Crystal record: V5RhZn2 (P-4m2)

V5RhZn2 was derived from V5RhGa2 (P-4m2; itself a constructed crystal) by replacing Ga by Zn.

How was it computed?
We optimised the atoms and lattice with plane-wave r2SCAN, keeping the symmetry. We then ran the hybrid HSE06 on the result. For comparison we relaxed it with PBEsol and the machine-learned potential MACE-MPA-0.

Computing times, on virtual CPUs of a shared Intel Xeon server
Method | k-points | One run
r2SCAN | 8×8×8 | 70 s on 1 CPU
PBEsol | 8×8×8 | 90 s on 1 CPU
r2SCAN+SOC | 8×8×8 | 2.9 min on 2 CPUs
HSE06 | 7×7×7 | 2.2 min on 6 CPUs
HISS | 7×7×7 | 2.1 min on 6 CPUs
MACE-MPA-0 | n/a | under 1 s on 1 CPU
One run is the wall time to compute the 8-atom cell from scratch, at fixed geometry with those k-points, plus any analysis of its bands, orbitals and charges, which differs between methods.

HSE06 tends to make a metal's bands too wide and its moments too large, so a GGA is often nearer to measurement. The density of states is a broadened average over interpolated bands, and can be 20% or more from the value at the Fermi level itself.

Where are the atoms?
data_V5RhZn2
_symmetry_space_group_name_H-M 'P-4m2'
_symmetry_Int_Tables_number 115
_cell_length_a 4.687
_cell_length_b 4.687
_cell_length_c 4.803
_cell_angle_alpha 90
_cell_angle_beta 90
_cell_angle_gamma 90
loop_
_atom_site_label
_atom_site_fract_x
_atom_site_fract_y
_atom_site_fract_z
V1 0 0 0
V2 0.2523 0.5 0.2488
Zn1 0.5 0 0.2482
Rh1 0 0 0.5

What is known of its stability?
At 0 K, r2SCAN finds no imaginary vibration in a supercell of 216 atoms.

What does the calculation predict?
Property | r2SCAN | HSE06 | PBEsol | MACE-MPA-0
Formation energy (eV/atom) | −0.166 | n/a | −0.146 | −0.120
Volume per atom (Å³) | 13.19 | n/a | 12.96 | 13.46
Bulk modulus (GPa) | n/a | n/a | 197 | 145
Density of states at E_F (states/eV per atom) | 1.12 | 0.70 | 1.20 | n/a
Shear modulus (GPa) | n/a | n/a | 79 | 55
Debye temperature from elasticity (K) | n/a | n/a | 451 | 380
Highest phonon at Γ (cm⁻¹) | n/a | n/a | 300 | 210

It has no band gap in r2SCAN, and the states at the Fermi level are mainly V d. It has none in HSE06 or HISS either.